Relaxed point defects in CeAl3 (Pm-3m)

Each is one defect in a periodic cell, named by the atoms that it adds and removes. Nearby atoms may have rearranged, and its site needn't be the most stable one. Unless it was free, the lattice is the bulk crystal's, which may come from another functional.

One Ce vacancy (Al36Ce11, net moment 1.3 μB), relaxed in r2SCAN:
47
Lattice="4.3463 -4.3463 8.65 -8.6926 8.6926 0 0 -13.0389 0" pbc="T T T"
Al -2.183 -6.519 0
Al -6.617 -6.409 0
Ce -0.001 -4.355 0
Ce -4.323 -4.328 0
Al -6.625 -2.286 0
Al -2.067 -2.06 0
Ce -8.692 0.008 0
Ce -4.369 -0.018 0
Al -2.075 2.063 0
Al -6.51 2.173 0
Ce -4.346 4.346 0
Al 0.002 -10.978 2.05
Al -0.002 -2.061 2.05
Al -4.352 -6.511 2.141
Al -6.621 -4.342 2.055
Al -2.072 -0.004 2.055
Al -4.341 2.165 2.141
Al -2.167 -8.698 2.155
Al 0 -6.519 2.168
Al -2.17 -4.338 2.165
Al -4.346 -2.173 2.156
Al -6.523 -0.008 2.165
Al -6.525 4.352 2.155
Ce -0.004 -8.699 4.331
Al -2.17 -6.519 4.332
Al 2.17 -6.52 4.332
Ce -4.35 -4.353 4.319
Ce 0.004 -4.34 4.331
Al -6.516 -2.173 4.318
Al -2.176 -2.173 4.318
Al 2.173 -2.173 4.325
Ce -4.342 0.007 4.319
Al -2.173 2.173 4.325
Ce -4.346 4.346 4.295
Ce 0 0 4.355
Al 2.179 -13.044 6.496
Al -0.006 -10.857 6.509
Al 2.177 -8.685 6.485
Al 0 -6.519 6.494
Al -2.177 -4.354 6.485
Al -4.346 -2.173 6.482
Al 0.006 -2.182 6.509
Al -2.179 0.005 6.496
Al -2.275 -8.689 6.595
Al -4.345 -6.631 6.6
Al 2.275 -4.35 6.595
Al -4.348 2.285 6.6

One Al vacancy (Al35Ce12, net moment 0.4 μB), relaxed in r2SCAN:
47
Lattice="4.3463 -4.3463 8.65 -8.6926 8.6926 0 0 -13.0389 0" pbc="T T T"
Ce -4.35 4.336 0.007
Ce -8.589 -4.243 0.06
Ce -4.438 -4.176 0.12
Ce -8.597 -0.107 0.084
Ce -4.455 -0.144 0.083
Al -2.182 -8.551 2.147
Al -4.225 -6.499 2.143
Al -0.729 -10.883 2.218
Al -0.166 -6.503 2.155
Al -6.533 -4.961 2.21
Al -2.123 -4.399 2.151
Al -0.074 -2.201 2.164
Al -2.163 -0.171 2.164
Al -6.512 0.743 2.201
Al -4.073 2.146 2.157
Al -6.51 4.421 2.168
Al -6.667 -2.142 2.294
Ce -4.39 -4.255 4.249
Ce 0.059 -12.983 4.33
Ce 0.044 -8.746 4.282
Al -2.172 -6.515 4.303
Ce 0.024 -4.353 4.324
Ce -4.423 -0.088 4.295
Ce -4.348 4.344 4.32
Al -2.077 -2.148 4.408
Al 2.181 -6.496 4.521
Al 2.182 -2.196 4.47
Al -2.237 2.139 4.505
Al 2.156 -10.868 5.028
Al -2.149 -8.723 6.432
Al -4.377 -6.491 6.397
Al 0.046 -6.538 6.423
Al -2.178 -4.333 6.414
Al -2.169 -0.002 6.45
Al -4.227 -2.216 6.543
Al -0.013 -2.201 6.497
Al -4.368 2.188 6.519
Al 2.223 -13.155 6.563
Al -0.099 -10.805 6.595
Al 2.132 -8.593 6.582
Al 2.166 -4.34 6.558
Al -2.148 -2.193 8.492
Al 2.119 -2.234 8.546
Al -2.164 -10.856 8.565
Al 2.177 -10.852 8.629
Al 2.278 -6.476 8.618
Ce -4.311 -0.004 8.646
